Relaxed crystal structures

CeRuSn (C2/m), relaxed in r2SCAN+rVV10:
{"group": "C2/m", "cell": {"a": 11.729, "b": 4.799, "c": 4.986, "beta": 105.8}, "sites": [["Ce", "4i", 0.1351, 0, 0.3347], ["Ru", "4i", 0.1878, 0, 0.8084], ["Sn", "4i", 0.415, 0, 0.1774]]}

CsSn4S8 (R-3m), relaxed in r2SCAN+rVV10:
{"group": "R-3m", "cell": {"a": 7.389, "c": 25.965}, "sites": [["Cs", "3a", 0, 0, 0], ["Sn", "3b", 0, 0, 0.5], ["Sn", "9d", 0.5, 0, 0.5], ["S", "6c", 0, 0, 0.2235], ["S", "18h", 0.1671, 0.8329, 0.1099]]}

CsSn4S8 (R-3m), relaxed in r2SCAN:
{"group": "R-3m", "cell": {"a": 7.423, "c": 26.537}, "sites": [["Cs", "3a", 0, 0, 0], ["Sn", "3b", 0, 0, 0.5], ["Sn", "9d", 0.5, 0, 0.5], ["S", "6c", 0, 0, 0.222], ["S", "18h", 0.1665, 0.8335, 0.1112]]}

Dy2PtSn (P21/m), relaxed in r2SCAN+rVV10:
{"group": "P2_1/m", "cell": {"a": 6.023, "b": 4.327, "c": 8.074, "beta": 111.51}, "sites": [["Dy", "2e", 0.2033, 0.25, 0.4464], ["Dy", "2e", 0.2311, 0.25, 0.9049], ["Pt", "2e", 0.6666, 0.25, 0.2948], ["Sn", "2e", 0.6786, 0.25, 0.7929]]}

Sc2PtSn (P21/m), relaxed in r2SCAN+rVV10:
{"group": "P2_1/m", "cell": {"a": 5.702, "b": 4.409, "c": 7.065, "beta": 112.14}, "sites": [["Sc", "2e", 0.1667, 0.25, 0.4359], ["Sc", "2e", 0.2561, 0.25, 0.9185], ["Pt", "2e", 0.6485, 0.25, 0.309], ["Sn", "2e", 0.6954, 0.25, 0.7714]]}

Sc2PtSn (Fm-3m), relaxed in r2SCAN+rVV10:
{"group": "Fm-3m", "cell": {"a": 6.821}, "sites": [["Sc", "8c", 0.25, 0.25, 0.25], ["Pt", "4a", 0, 0, 0], ["Sn", "4b", 0.5, 0.5, 0.5]]}

Sc2OsSn (P21/m), relaxed in r2SCAN+rVV10:
{"group": "P2_1/m", "cell": {"a": 5.875, "b": 4.654, "c": 6.338, "beta": 117.03}, "sites": [["Sc", "2e", 0.136, 0.25, 0.3838], ["Sc", "2e", 0.2439, 0.25, 0.8917], ["Os", "2e", 0.6547, 0.25, 0.3272], ["Sn", "2e", 0.6756, 0.25, 0.7894]]}
